Relaxed structures from a DFT study of these cases:
- an O vacancy with added 2 F near the interface of amorphous HfO2 on amorphous In2O3
- an O vacancy near the interface of amorphous HfO2 on amorphous In2O3

They can include metastable forms and reference structures, such as a clean host or a free molecule. Learned potentials proposed many of the starting structures, and made any amorphous part.

A periodic cell (F2Hf40In52O157), relaxed in r2SCAN:
251
Lattice="11 0 0 0 11 0 0 0 26.2338" pbc="T T T"
O 7.773 3.746 0.062
Hf 7.743 8.135 0.225
Hf 5.759 5.386 0.344
O 9.563 7.141 0.266
O 5.856 9.45 0.265
O 0.036 4.598 0.422
In 1.902 5.683 0.495
O 4.032 6.374 0.492
O 1.116 0.858 0.565
In 9.882 0.232 0.698
O 7.766 0.901 0.823
O 2.752 3.676 1.013
O 2.807 9.693 1.074
In 4.272 8.248 1.314
In 5.742 0.322 1.411
In 0.793 2.933 1.431
O 3.804 1.266 1.609
O 6.663 7.087 1.642
O 8.711 9.362 1.652
In 10.797 8.286 1.846
O 9.942 2.012 1.92
O 1.615 7.223 2.026
In 7.937 2.86 2.088
O 5.628 4.563 2.151
In 2.151 0.148 2.44
O 6.116 1.988 2.682
In 4.214 3.052 2.717
O 1.036 4.744 2.924
O 0.247 10.151 3.022
O 8.261 4.666 3.183
O 5.673 10.152 3.249
O 1.403 1.947 3.304
O 4.331 7.47 3.327
In 7.544 9.168 3.318
In 6.476 5.95 3.477
In 10.186 5.337 3.637
O 10.083 7.459 3.719
In 2.415 6.402 3.75
In 10.329 1.443 3.938
O 8.285 1.946 4.111
O 3.533 4.505 4.188
O 7.188 7.582 4.505
O 2.72 10.525 4.48
In 6.368 0.915 4.581
O 4.352 1.981 4.663
In 1.609 3.595 4.679
O 10.461 3.419 4.809
In 4.287 9.015 4.796
O 7.934 10.389 4.948
In 0.828 9.537 4.988
O 2.29 8.005 5.225
In 8.288 3.607 5.445
O 6.412 5.009 5.43
O 1.294 5.576 5.567
In 8.978 7.52 5.641
O 10.774 0.431 5.676
O 9.251 5.497 5.689
In 4.818 3.683 5.833
In 3.226 0.829 6.121
O 6.708 2.388 6.212
O 5.144 10.67 6.154
O 1.87 2.529 6.449
O 10.415 8.859 6.451
O 4.651 7.884 6.591
In 9.048 10.533 6.644
In 10.775 4.898 7.003
In 2.644 6.689 6.958
In 6.03 6.308 7.151
O 7.606 7.867 7.193
O 4.191 5.16 7.254
O 9.665 3.063 7.434
In 0.358 1.566 7.526
O 4.236 2.288 7.477
O 1.92 10.85 7.584
In 5.772 9.289 7.831
In 6.036 1.325 7.853
O 1.58 4.964 8.127
O 7.454 10.739 8.064
O 10.108 6.41 8.315
O 10.178 0.061 8.377
In 2.976 3.556 8.536
O 1.73 7.64 8.55
In 0.416 9.219 8.542
O 7.295 5.101 8.59
O 4.747 10.888 8.986
In 8.294 7.117 9.074
O 5.928 7.589 9.073
In 8.727 3.476 9.325
O 1.528 2.101 9.37
In 2.696 0.279 9.566
O 6.632 2.319 9.607
O 9.592 8.813 9.65
In 0.739 6.013 9.707
In 8.688 10.778 9.942
O 10.47 4.324 10.006
O 4.044 4.102 10.196
In 6.031 4.417 10.151
O 1.382 9.918 10.4
O 9.328 1.776 10.605
In 5.616 0.754 10.825
O 6.699 9.923 10.808
In 0.367 2.821 11.093
In 5.637 7.915 11.111
O 7.923 7.272 11.168
O 3.64 1.004 11.326
O 7.825 4.217 11.282
O 3.544 7.378 11.251
O 0.487 7.111 11.441
O 1.672 4.691 11.525
O 5.724 5.837 11.703
In 9.725 8.225 11.753
In 1.998 8.586 11.867
In 3.645 5.364 11.957
O 9.098 10.26 11.984
In 8.266 2.533 12.397
O 6.739 1.087 12.517
In 7.657 5.819 12.724
O 1.015 1.61 12.784
O 10.205 3.646 12.847
In 0.222 5.472 12.934
In 3.089 2.144 12.979
In 7.205 10.09 12.992
O 4.411 3.67 13.122
O 5.797 8.59 13.136
O 0.2 9.004 13.281
O 9.49 6.774 13.383
O 3.122 9.08 13.562
In 10.308 10.857 13.551
O 9.236 1.572 14.022
O 7.179 3.472 14.125
O 1.508 4.034 14.248
O 3.968 6.095 14.16
O 3.666 0.997 14.62
Hf 0.126 2.664 14.557
O 6.69 6.004 14.555
O 8.738 9.421 14.564
O 0.771 6.468 14.73
Hf 4.512 8.092 14.712
Hf 5.378 4.298 14.818
In 2.222 10.448 14.812
F 6.859 0.334 15.053
Hf 10.437 7.971 15.095
O 0.486 0.566 15.168
Hf 2.419 5.521 15.514
Hf 7.979 2.302 15.617
O 9.633 3.66 15.601
O 1.155 8.86 15.696
O 6.225 8.443 15.768
O 3.528 3.847 15.893
O 3.812 9.782 16.136
O 5.896 2.547 16.188
O 9.164 6.525 16.219
Hf 4.819 0.688 16.302
O 3.338 7.216 16.331
Hf 7.098 6.783 16.44
O 9.058 0.784 16.54
Hf 8.062 9.981 16.459
O 0.79 2.516 16.601
O 5.72 5.276 16.682
O 9.955 9.244 16.84
Hf 9.376 4.762 17.28
Hf 0.011 0.851 17.42
O 8.052 3.246 17.443
O 1.68 5.122 17.355
Hf 2.235 8.559 17.35
O 6.268 10.703 17.371
O 3.55 1.271 17.636
Hf 2.489 3.196 17.656
O 7.764 8.354 17.769
O 1.423 10.457 17.85
Hf 6.217 3.895 18.095
O 0.63 7.508 18.107
O 7.642 5.597 18.241
O 4.228 3.827 18.456
O 10.56 4.504 18.805
Hf 9.916 8.634 18.825
O 8.499 10.365 18.815
O 1.392 1.702 18.946
O 9.97 1.629 19.037
F 5.932 2.023 19.032
Hf 6.562 9.686 19.088
O 3.012 9.023 19.212
Hf 2.792 0.163 19.358
Hf 1.159 5.867 19.371
O 5.795 7.871 19.363
O 2.025 3.932 19.636
O 3.13 6.224 19.656
O 4.842 10.662 19.758
O 9.052 7.208 19.888
O 6.101 4.541 20.064
Hf 0.178 2.969 20.157
Hf 7.128 6.415 20.195
O 10.53 9.944 20.242
Hf 8.949 0.589 20.49
Hf 4.008 3.883 20.456
Hf 4.002 7.701 20.497
O 3.597 1.825 20.615
O 0.487 7.449 20.633
O 7.338 1.796 20.999
O 7.143 10.297 21.016
Hf 5.487 1.012 21.124
O 0.231 4.939 21.206
O 1.97 10.789 21.24
O 8.398 5.137 21.293
O 9.679 2.437 21.42
O 5.453 6.644 21.476
Hf 0.845 9.117 21.727
Hf 9.875 6.546 21.848
O 1.147 2.52 22.005
O 5.272 3.027 22.032
Hf 7.391 3.571 21.988
O 3.119 4.798 22.001
O 7.787 7.581 21.986
O 2.781 8.136 22.027
O 9.362 0.098 22.428
O 10.012 8.524 22.619
O 4.505 0.235 22.683
Hf 2.532 1.141 22.804
Hf 8.033 9.582 22.902
Hf 1.296 4.479 23.032
O 0.675 6.509 23.192
Hf 10.283 1.781 23.343
O 6.433 4.825 23.303
Hf 6.422 6.869 23.359
O 6.088 8.872 23.523
O 8.219 2.815 23.616
Hf 4.397 4.443 23.617
O 0.889 0.622 23.83
O 2.991 2.869 23.843
O 1.145 9.068 23.807
O 7.044 0.153 23.932
O 9.272 6.249 23.898
O 4.502 6.49 23.88
O 10.77 3.659 24.04
Hf 2.621 7.356 23.982
O 2.485 5.259 24.534
Hf 5.092 10.38 24.5
Hf 10.492 7.865 24.669
O 3.203 0.448 24.803
O 8.594 8.928 24.766
O 3.549 8.959 24.872
O 9.466 1.207 25.127
Hf 7.488 1.727 25.172
In 9.42 4.751 25.372
O 6.872 6.624 25.373
O 4.975 3.901 25.494
Hf 1.806 10.132 25.516
O 5.499 1.179 25.64
O 1.315 7.404 25.607
In 3.575 2.248 25.888
O 10.905 9.509 26.229

A periodic cell (F2Hf40In52O157, charge +1, net moment 1 μB), relaxed in r2SCAN:
251
Lattice="11 0 0 0 11 0 0 0 26.2338" pbc="T T T"
O 10.879 9.493 0.003
O 9.537 7.14 0.249
Hf 7.723 8.134 0.198
Hf 5.669 5.425 0.329
O 5.841 9.443 0.274
O -0.001 4.575 0.424
In 1.847 5.672 0.497
O 3.96 6.384 0.514
In 9.831 0.233 0.63
O 1.065 0.824 0.579
O 7.726 0.89 0.748
O 2.726 3.661 0.998
O 2.782 9.654 1.114
In 4.293 8.251 1.346
In 5.729 0.32 1.396
In 0.766 2.901 1.422
O 3.783 1.251 1.597
O 6.582 7.119 1.632
O 8.677 9.341 1.65
O 9.909 1.979 1.911
In 10.748 8.287 1.862
O 1.533 7.185 2.042
In 7.924 2.84 2.056
O 5.622 4.553 2.114
In 2.125 0.124 2.454
O 6.106 1.979 2.667
In 4.205 3.038 2.697
O 1.014 4.699 2.925
O 0.221 10.124 3.06
O 8.241 4.646 3.185
O 5.636 10.146 3.244
O 1.364 1.914 3.305
O 4.299 7.448 3.343
In 7.5 9.156 3.307
In 6.442 5.938 3.457
In 10.174 5.306 3.639
In 2.392 6.381 3.74
O 10.023 7.419 3.709
In 10.297 1.399 3.938
O 8.263 1.928 4.1
O 3.522 4.484 4.168
O 7.127 7.572 4.499
O 2.694 10.51 4.504
In 6.352 0.902 4.578
O 4.336 1.964 4.655
In 1.605 3.554 4.663
O 10.441 3.391 4.837
In 4.263 9.002 4.804
In 0.802 9.517 5.017
O 7.91 10.358 4.955
O 2.263 7.981 5.225
In 8.259 3.606 5.418
O 6.399 4.995 5.415
O 1.296 5.536 5.569
In 8.932 7.501 5.592
O 10.732 0.397 5.697
O 9.261 5.484 5.739
In 4.806 3.666 5.821
In 3.209 0.819 6.13
O 6.7 2.372 6.213
O 5.125 10.657 6.165
O 1.841 2.517 6.457
O 10.385 8.801 6.478
O 4.627 7.872 6.598
In 9.011 10.477 6.669
In 2.635 6.67 6.939
In 10.811 4.805 6.98
In 6.013 6.289 7.148
O 4.173 5.143 7.241
O 7.629 7.797 7.204
In 0.326 1.538 7.534
O 4.225 2.276 7.466
O 9.675 3.041 7.492
O 1.892 10.855 7.613
In 6.022 1.306 7.855
In 5.711 9.286 7.86
O 7.422 10.697 8.1
O 1.569 4.944 8.151
O 10.134 0.046 8.397
In 2.973 3.535 8.533
O 10.078 6.144 8.524
O 1.648 7.614 8.5
O 7.251 5.078 8.6
In 0.409 9.253 8.567
O 4.713 10.899 8.992
In 8.235 7.089 9.109
O 5.9 7.569 9.056
In 8.671 3.467 9.337
O 1.474 2.126 9.382
In 2.672 0.308 9.598
O 6.63 2.292 9.608
O 9.574 8.771 9.636
In 0.925 6.021 9.797
O 10.367 4.485 10.042
In 8.661 10.759 9.976
O 4.002 4.077 10.216
In 5.995 4.373 10.175
O 1.374 9.917 10.398
O 9.355 1.809 10.613
In 5.599 0.741 10.852
O 6.584 9.867 10.853
In 0.335 2.845 11.1
In 5.561 7.872 11.091
O 7.914 7.249 11.159
O 3.454 7.33 11.196
O 3.628 1.027 11.338
O 7.795 4.211 11.299
O 1.642 4.711 11.494
O 0.464 7.131 11.471
O 5.694 5.806 11.684
In 9.689 8.223 11.774
In 1.961 8.597 11.888
In 3.638 5.355 12.016
O 9.004 10.231 12.006
In 8.248 2.544 12.429
O 6.776 1.054 12.503
In 7.603 5.874 12.739
O 1.018 1.661 12.772
O 10.216 3.68 12.816
In 3.07 2.18 12.985
In 0.198 5.504 12.971
In 7.057 10.017 13.049
O 4.449 3.66 13.14
O 5.918 8.255 13.124
O 0.167 9.044 13.307
O 9.469 6.801 13.41
O 3.1 9.102 13.522
In 10.172 10.841 13.62
O 9.292 1.654 14.042
O 7.182 3.441 14.147
O 1.553 4.069 14.221
O 4.009 6.099 14.155
F 5.265 10.361 14.361
Hf 0.186 2.663 14.56
O 6.787 5.93 14.644
O 8.701 9.444 14.619
O 3.411 1.165 14.741
O 0.78 6.489 14.748
Hf 4.539 8.208 14.716
Hf 5.398 4.316 14.831
In 2.173 10.451 14.778
Hf 10.455 7.997 15.132
F 7.099 0.545 15.163
O 0.446 0.556 15.166
Hf 2.454 5.56 15.515
O 9.722 3.712 15.644
Hf 8.042 2.371 15.666
O 1.173 8.86 15.724
O 6.202 8.426 15.839
O 3.596 3.9 15.936
Hf 4.822 0.622 16.157
O 3.703 9.794 16.206
O 5.943 2.616 16.272
O 9.226 6.586 16.271
O 3.362 7.246 16.298
Hf 7.134 6.835 16.472
Hf 8.12 10.091 16.517
O 9.151 0.869 16.602
O 0.919 2.495 16.572
O 5.678 5.37 16.75
O 10.012 9.341 16.863
Hf 9.435 4.818 17.302
Hf 0.106 0.841 17.412
O 1.753 5.11 17.368
Hf 2.291 8.586 17.373
O 6.253 10.733 17.363
O 8.092 3.31 17.511
O 3.63 1.181 17.617
Hf 2.574 3.18 17.641
O 7.831 8.402 17.776
Hf 6.248 4.001 18.025
O 1.431 10.427 17.951
O 0.648 7.509 18.123
O 7.661 5.655 18.256
O 4.409 3.434 18.562
O 10.632 4.496 18.799
Hf 9.938 8.636 18.81
O 8.471 10.434 18.789
O 1.496 1.734 18.94
O 10.082 1.602 19.051
Hf 6.556 9.732 19.085
O 3.177 9.089 19.204
Hf 2.905 0.193 19.373
Hf 1.223 5.873 19.367
O 5.844 7.897 19.374
O 2.139 3.937 19.64
O 3.164 6.307 19.561
O 9.081 7.21 19.898
O 4.971 10.799 19.859
Hf 0.242 2.968 20.146
O 6.134 4.495 20.087
Hf 7.155 6.438 20.206
O 10.47 9.918 20.261
Hf 8.944 0.619 20.427
Hf 4.089 3.694 20.527
Hf 4.034 7.71 20.502
O 7.207 1.823 20.589
O 0.522 7.447 20.648
O 3.653 1.729 20.797
O 7.179 10.258 21.039
O 0.289 4.934 21.196
O 1.914 10.783 21.206
O 8.431 5.156 21.283
O 9.58 2.51 21.354
Hf 5.62 0.804 21.519
O 5.487 6.676 21.489
Hf 0.847 9.124 21.725
Hf 7.457 3.509 21.832
Hf 9.911 6.544 21.833
O 1.092 2.491 21.999
O 3.195 4.739 21.992
O 7.809 7.61 21.987
O 2.795 8.098 22.037
O 5.376 2.867 22.147
O 9.32 0.142 22.38
O 10.022 8.537 22.637
O 4.265 10.931 22.718
Hf 2.471 1.076 22.82
Hf 8.052 9.57 22.873
Hf 1.321 4.456 23.025
O 6.461 4.798 23.194
O 0.673 6.478 23.207
Hf 10.231 1.802 23.293
Hf 6.478 6.819 23.357
O 6.792 0.339 23.524
O 8.206 2.801 23.529
Hf 4.448 4.404 23.616
O 6.167 8.848 23.63
O 0.811 0.615 23.824
O 3.001 2.827 23.819
O 1.171 9.056 23.811
O 9.239 6.282 23.887
O 4.554 6.448 23.931
O 10.761 3.669 24.018
Hf 2.636 7.325 23.983
O 2.503 5.234 24.525
Hf 5.035 10.312 24.521
Hf 10.488 7.877 24.669
O 8.593 9.015 24.788
O 3.142 0.425 24.858
O 3.543 8.908 24.924
O 9.358 1.145 25.035
Hf 7.428 1.78 25.101
In 9.411 4.766 25.341
O 6.902 6.562 25.389
O 5.005 3.857 25.498
O 5.489 1.111 25.596
O 1.303 7.395 25.601
Hf 1.787 10.084 25.557
In 3.551 2.231 25.875
O 7.814 3.648 26.221

A periodic cell (F2Hf40In52O157, charge +2), relaxed in r2SCAN:
251
Lattice="11 0 0 0 11 0 0 0 26.2338" pbc="T T T"
O 10.883 9.495 0.02
Hf 7.716 8.156 0.208
Hf 5.609 5.476 0.332
O 9.524 7.146 0.255
O 5.856 9.476 0.252
O 0.001 4.572 0.426
In 1.839 5.674 0.523
O 3.914 6.446 0.522
In 9.829 0.238 0.62
O 1.08 0.82 0.575
O 7.736 0.89 0.738
O 2.728 3.674 0.997
O 2.783 9.631 1.154
In 5.745 0.344 1.39
In 0.773 2.893 1.404
In 4.362 8.286 1.406
O 3.79 1.261 1.593
O 6.513 7.19 1.646
O 8.671 9.344 1.667
O 9.916 1.978 1.892
In 10.714 8.325 1.897
In 7.939 2.861 2.044
O 5.586 4.595 2.107
O 1.477 7.177 2.076
In 2.14 0.141 2.467
O 6.113 2.008 2.65
In 4.202 3.053 2.703
O 1.017 4.755 2.917
O 8.251 4.707 3.054
O 0.217 10.166 3.073
O 5.628 10.144 3.215
O 1.383 1.95 3.286
In 7.488 9.155 3.328
O 4.264 7.471 3.38
In 6.486 5.924 3.456
In 10.147 5.326 3.615
O 10.016 7.444 3.728
In 2.388 6.415 3.789
In 10.299 1.403 3.91
O 8.265 1.975 4.094
O 3.511 4.487 4.18
O 7.142 7.561 4.508
O 2.695 10.533 4.499
In 6.353 0.924 4.564
O 4.355 1.968 4.649
In 1.592 3.582 4.67
O 10.447 3.405 4.763
In 4.246 9.017 4.834
O 7.899 10.398 4.944
In 0.805 9.565 5.043
O 2.246 8.017 5.271
O 6.421 4.97 5.411
In 8.297 3.567 5.504
O 1.296 5.561 5.572
In 8.949 7.504 5.628
O 10.718 0.439 5.687
O 9.243 5.476 5.683
In 4.809 3.67 5.824
In 3.216 0.833 6.128
O 6.706 2.348 6.225
O 5.123 10.649 6.158
O 1.849 2.529 6.445
O 10.371 8.852 6.474
O 4.622 7.862 6.609
In 8.996 10.52 6.664
In 10.781 4.902 7.001
In 2.644 6.686 6.98
In 6.024 6.285 7.132
O 4.186 5.144 7.25
O 7.594 7.84 7.188
O 9.649 3.078 7.426
In 0.334 1.558 7.519
O 4.224 2.282 7.467
O 1.888 10.844 7.572
In 5.729 9.277 7.845
In 6.015 1.3 7.862
O 1.573 4.966 8.137
O 7.424 10.701 8.124
O 10.139 0.074 8.381
O 10.111 6.377 8.356
In 2.962 3.544 8.533
In 0.378 9.227 8.542
O 7.284 5.075 8.584
O 1.689 7.633 8.56
O 4.716 10.889 8.986
In 8.276 7.105 9.068
O 5.913 7.564 9.053
In 8.696 3.457 9.334
O 1.497 2.105 9.362
In 2.667 0.286 9.562
O 6.63 2.292 9.609
In 0.768 5.997 9.748
O 9.561 8.821 9.661
O 10.441 4.329 10.002
In 8.687 10.784 9.98
In 6.008 4.372 10.139
O 4.017 4.054 10.212
O 1.341 9.929 10.376
O 9.33 1.774 10.628
In 5.58 0.747 10.843
O 6.522 9.852 10.91
In 0.348 2.815 11.1
O 7.922 7.24 11.132
In 5.586 7.868 11.078
O 3.49 7.357 11.222
O 3.607 0.995 11.329
O 7.801 4.199 11.3
O 1.65 4.709 11.509
O 0.438 7.113 11.454
O 5.694 5.798 11.657
In 9.678 8.23 11.773
In 1.938 8.585 11.826
In 3.634 5.347 11.978
O 8.959 10.223 12.035
In 8.261 2.526 12.429
O 6.753 1.061 12.502
In 7.612 5.859 12.696
O 1.013 1.638 12.78
O 10.213 3.663 12.86
In 3.068 2.162 12.96
In 0.211 5.487 12.956
O 4.444 3.645 13.127
O 5.918 8.221 13.142
In 7.027 10.023 13.063
O 0.167 9.026 13.299
O 9.463 6.782 13.403
O 3.049 9.081 13.501
In 10.17 10.811 13.632
O 9.292 1.619 14.052
O 3.978 6.091 14.14
O 7.181 3.36 14.169
O 1.548 4.058 14.232
F 5.241 10.353 14.357
Hf 0.182 2.648 14.557
O 6.771 5.843 14.588
O 8.731 9.393 14.644
O 3.401 1.153 14.728
Hf 4.457 8.165 14.666
In 2.145 10.449 14.742
Hf 5.395 4.237 14.817
O 0.788 6.481 14.75
F 7.15 0.469 15.137
Hf 10.406 7.926 15.121
O 0.441 0.55 15.189
Hf 2.452 5.518 15.506
Hf 8.05 2.306 15.681
O 9.711 3.643 15.682
O 6.19 8.345 15.703
O 1.083 8.905 15.765
O 3.602 3.86 15.931
Hf 4.808 0.61 16.149
O 9.18 6.481 16.221
O 3.669 9.774 16.181
O 5.933 2.546 16.264
O 3.327 7.239 16.276
Hf 7.119 6.747 16.404
Hf 8.134 10.046 16.523
O 9.19 0.794 16.631
O 0.947 2.508 16.576
O 5.678 5.308 16.726
O 9.907 9.042 16.933
Hf 9.413 4.771 17.323
O 6.271 10.738 17.346
Hf 0.131 0.883 17.439
O 1.803 5.089 17.384
Hf 2.317 8.599 17.37
O 8.076 3.253 17.534
O 3.585 1.118 17.605
Hf 2.596 3.162 17.647
O 7.569 8.386 17.644
Hf 6.252 3.97 18.041
O 0.752 7.458 18.116
O 1.285 10.348 18.059
O 7.652 5.637 18.246
O 4.431 3.364 18.574
O 10.653 4.499 18.793
O 8.535 10.304 18.805
O 10.074 1.618 19.048
O 1.504 1.723 18.956
Hf 10.195 8.651 18.969
Hf 6.561 9.736 19.086
O 3.201 9.088 19.189
Hf 2.913 0.188 19.413
Hf 1.271 5.854 19.358
O 5.839 7.924 19.427
O 2.161 3.925 19.643
O 3.204 6.292 19.599
O 9.057 7.306 19.844
O 4.981 10.809 19.863
O 6.129 4.514 20.082
Hf 0.247 2.979 20.153
Hf 7.157 6.458 20.205
Hf 8.951 0.61 20.432
O 10.519 10.018 20.388
Hf 4.102 3.695 20.536
Hf 4.042 7.717 20.537
O 7.216 1.836 20.574
O 0.477 7.552 20.587
O 3.655 1.728 20.811
O 7.194 10.275 21.033
O 0.312 4.982 21.177
O 8.455 5.181 21.25
O 1.962 10.773 21.236
O 9.591 2.524 21.346
Hf 5.639 0.812 21.533
O 5.5 6.684 21.509
Hf 7.477 3.523 21.817
Hf 9.905 6.584 21.842
Hf 0.88 9.157 21.812
O 1.105 2.521 21.999
O 3.208 4.744 21.995
O 7.829 7.614 21.984
O 5.392 2.877 22.14
O 2.786 8.095 22.063
O 9.281 0.185 22.398
O 10.023 8.566 22.667
O 4.274 10.944 22.724
Hf 2.491 1.101 22.834
Hf 8.048 9.593 22.885
Hf 1.325 4.486 23.018
O 6.481 4.809 23.18
O 0.67 6.517 23.184
Hf 10.239 1.824 23.291
Hf 6.51 6.824 23.378
O 6.788 0.342 23.515
O 8.209 2.803 23.509
Hf 4.464 4.417 23.615
O 6.17 8.852 23.621
O 0.811 0.612 23.783
O 3.022 2.841 23.829
O 9.23 6.3 23.881
O 1.182 9.06 23.866
O 10.761 3.701 24.005
O 4.581 6.452 23.961
Hf 2.651 7.332 24.027
O 2.504 5.25 24.518
Hf 5.044 10.324 24.527
Hf 10.482 7.893 24.696
O 8.585 9.036 24.804
O 3.143 0.435 24.869
O 3.553 8.921 24.942
O 9.377 1.167 25.032
Hf 7.443 1.8 25.101
In 9.41 4.786 25.349
O 6.908 6.566 25.414
O 5.006 3.889 25.503
O 5.498 1.138 25.585
O 1.289 7.371 25.616
Hf 1.81 10.092 25.601
In 3.571 2.248 25.878
O 7.839 3.629 26.196

A periodic cell (F2Hf40In52O157), relaxed in r2SCAN:
251
Lattice="11 0 0 0 11 0 0 0 26.2338" pbc="T T T"
O 10.864 9.503 0.014
Hf 7.697 8.16 0.209
Hf 5.603 5.466 0.337
O 9.505 7.163 0.264
O 5.817 9.472 0.263
O 10.973 4.586 0.423
In 1.805 5.7 0.544
O 3.906 6.435 0.52
In 9.812 0.24 0.625
O 1.055 0.834 0.57
O 7.708 0.886 0.745
O 2.705 3.684 0.995
O 2.78 9.671 1.115
In 5.709 0.34 1.397
In 0.75 2.918 1.424
In 4.304 8.28 1.401
O 3.762 1.271 1.597
O 6.518 7.179 1.652
O 8.653 9.356 1.666
O 9.895 1.984 1.887
In 10.71 8.317 1.894
In 7.914 2.854 2.049
O 5.57 4.595 2.116
O 1.497 7.229 2.068
In 2.112 0.141 2.453
O 6.083 2.011 2.646
In 4.173 3.06 2.703
O 1.006 4.732 2.903
O 8.238 4.694 3.067
O 0.197 10.162 3.075
O 5.623 10.146 3.223
O 1.358 1.936 3.291
In 7.483 9.146 3.332
O 4.251 7.473 3.375
In 6.48 5.925 3.458
In 10.147 5.315 3.617
O 9.988 7.433 3.72
In 2.352 6.412 3.772
In 10.28 1.392 3.908
O 8.241 1.948 4.076
O 3.488 4.493 4.182
O 7.128 7.559 4.52
O 2.687 10.523 4.484
In 6.332 0.913 4.554
O 4.33 1.97 4.641
In 1.561 3.581 4.669
O 10.414 3.389 4.753
In 4.239 9.011 4.837
O 7.89 10.387 4.946
In 0.804 9.565 5.049
O 2.241 8.009 5.268
O 6.403 4.969 5.403
In 8.286 3.552 5.482
O 1.245 5.564 5.554
In 8.943 7.489 5.639
O 10.701 0.425 5.683
O 9.222 5.462 5.68
In 4.788 3.673 5.815
In 3.197 0.829 6.117
O 6.684 2.35 6.198
O 5.112 10.657 6.151
O 1.822 2.506 6.431
O 10.367 8.841 6.466
O 4.624 7.87 6.615
In 8.987 10.501 6.666
In 10.747 4.886 7.016
In 2.62 6.672 6.97
In 6.017 6.283 7.129
O 4.177 5.149 7.237
O 7.588 7.839 7.198
O 9.621 3.039 7.394
In 0.32 1.526 7.518
O 4.209 2.283 7.453
O 1.874 10.817 7.548
In 5.996 1.282 7.82
In 5.727 9.258 7.87
O 1.578 4.948 8.098
O 7.403 10.691 8.098
O 10.104 6.408 8.323
O 10.123 0.038 8.39
In 2.953 3.528 8.544
O 7.287 5.065 8.552
O 1.703 7.622 8.558
In 0.356 9.18 8.55
O 4.691 10.881 8.957
In 8.274 7.07 9.073
O 5.914 7.534 9.074
O 1.506 2.064 9.341
In 8.71 3.411 9.311
In 2.651 0.243 9.553
O 6.626 2.288 9.559
In 0.742 5.967 9.704
O 9.534 8.814 9.69
O 10.495 4.23 9.916
In 8.623 10.738 10.005
In 6.04 4.382 10.126
O 4.055 4.044 10.189
O 1.345 9.881 10.374
O 9.303 1.703 10.615
In 5.558 0.787 10.788
O 6.553 9.895 10.821
In 0.352 2.761 11.087
In 5.621 7.82 11.111
O 7.849 4.176 11.236
O 7.928 7.182 11.154
O 3.594 1 11.309
O 3.521 7.317 11.252
O 0.437 7.081 11.412
O 1.688 4.665 11.455
O 5.733 5.746 11.712
In 9.674 8.201 11.772
In 1.956 8.54 11.836
In 3.656 5.314 11.963
O 8.883 10.168 12.142
In 8.262 2.503 12.388
O 6.679 1.118 12.483
In 7.662 5.763 12.739
O 1.026 1.636 12.771
O 10.216 3.638 12.821
In 0.262 5.416 12.88
In 3.064 2.16 12.97
In 6.92 10.092 12.997
O 4.435 3.645 13.143
O 5.921 8.277 13.144
O 0.161 9.013 13.236
O 9.516 6.721 13.386
O 3.054 9.063 13.515
In 10.1 10.747 13.737
O 9.282 1.627 14.017
O 7.203 3.507 14.06
O 1.564 4.016 14.228
O 4.082 6.063 14.188
F 5.258 10.36 14.394
Hf 0.178 2.624 14.563
O 0.93 6.489 14.557
O 3.373 1.128 14.721
O 6.887 5.953 14.662
Hf 4.504 8.178 14.719
In 2.117 10.41 14.745
Hf 5.408 4.353 14.799
O 8.908 9.313 14.915
Hf 10.485 7.824 15.005
F 7.211 0.481 15.113
O 0.43 0.533 15.169
Hf 2.476 5.512 15.495
Hf 8.028 2.409 15.604
O 9.714 3.734 15.617
O 1.013 8.859 15.775
O 3.621 3.879 15.94
O 6.057 8.337 15.947
Hf 4.788 0.644 16.138
O 5.943 2.6 16.191
O 3.643 9.786 16.17
O 9.335 6.594 16.293
O 3.285 7.245 16.259
Hf 7.176 6.874 16.472
O 9.167 1.035 16.594
O 0.916 2.476 16.569
O 5.693 5.395 16.724
Hf 8.23 10.225 16.66
Hf 9.437 4.8 17.294
O 1.734 5.101 17.345
O 10.145 9.859 17.333
O 6.202 10.692 17.286
Hf 2.292 8.616 17.356
Hf 0.089 0.784 17.471
O 8.05 3.337 17.471
O 3.634 1.204 17.616
Hf 2.552 3.154 17.626
O 7.99 8.463 17.768
Hf 6.229 4.035 18.011
O 1.562 10.457 17.959
O 0.669 7.498 18.122
O 7.668 5.684 18.246
O 4.403 3.441 18.559
O 10.622 4.49 18.8
O 8.222 10.681 18.828
Hf 10.055 8.589 18.9
O 1.489 1.727 18.966
O 10.077 1.598 19.091
Hf 6.467 9.778 19.075
O 3.236 9.072 19.19
Hf 2.906 0.203 19.384
Hf 1.225 5.859 19.355
O 5.864 7.89 19.365
O 2.125 3.935 19.628
O 3.166 6.28 19.576
O 4.956 10.88 19.849
O 9.056 7.197 19.941
O 6.123 4.521 20.074
Hf 0.23 2.971 20.153
Hf 7.145 6.452 20.211
O 10.399 9.944 20.31
Hf 8.888 0.665 20.449
Hf 4.074 3.715 20.522
Hf 4.026 7.696 20.51
O 7.17 1.863 20.642
O 0.476 7.511 20.601
O 3.623 1.759 20.831
O 7.095 10.255 21.083
O 0.287 4.967 21.183
O 1.897 10.78 21.205
O 8.413 5.17 21.317
O 9.56 2.543 21.369
O 5.478 6.687 21.505
Hf 5.601 0.828 21.555
Hf 9.886 6.56 21.846
Hf 0.828 9.145 21.761
Hf 7.432 3.537 21.867
O 1.073 2.511 22.003
O 3.175 4.755 21.99
O 7.789 7.625 22.012
O 2.765 8.096 22.029
O 5.347 2.905 22.168
O 9.267 0.169 22.407
O 9.997 8.554 22.657
O 4.234 10.933 22.72
Hf 2.456 1.096 22.82
Hf 8.018 9.587 22.876
Hf 1.303 4.477 23.023
O 6.443 4.819 23.227
O 0.657 6.505 23.187
Hf 10.21 1.818 23.297
Hf 6.461 6.838 23.378
O 6.751 0.363 23.535
O 8.191 2.817 23.546
Hf 4.422 4.422 23.621
O 6.142 8.862 23.654
O 0.788 0.617 23.801
O 2.977 2.843 23.825
O 1.151 9.064 23.828
O 9.222 6.298 23.906
O 4.532 6.466 23.943
O 10.741 3.69 24.013
Hf 2.609 7.334 23.997
O 2.478 5.25 24.521
Hf 5.009 10.327 24.537
Hf 10.457 7.895 24.689
O 8.565 9.04 24.805
O 3.118 0.446 24.86
O 3.515 8.927 24.916
O 9.346 1.163 25.041
Hf 7.411 1.791 25.115
In 9.384 4.769 25.345
O 6.876 6.578 25.414
O 4.97 3.89 25.508
O 5.463 1.14 25.602
O 1.268 7.39 25.605
Hf 1.776 10.098 25.572
In 3.529 2.251 25.881
O 7.799 3.638 26.211
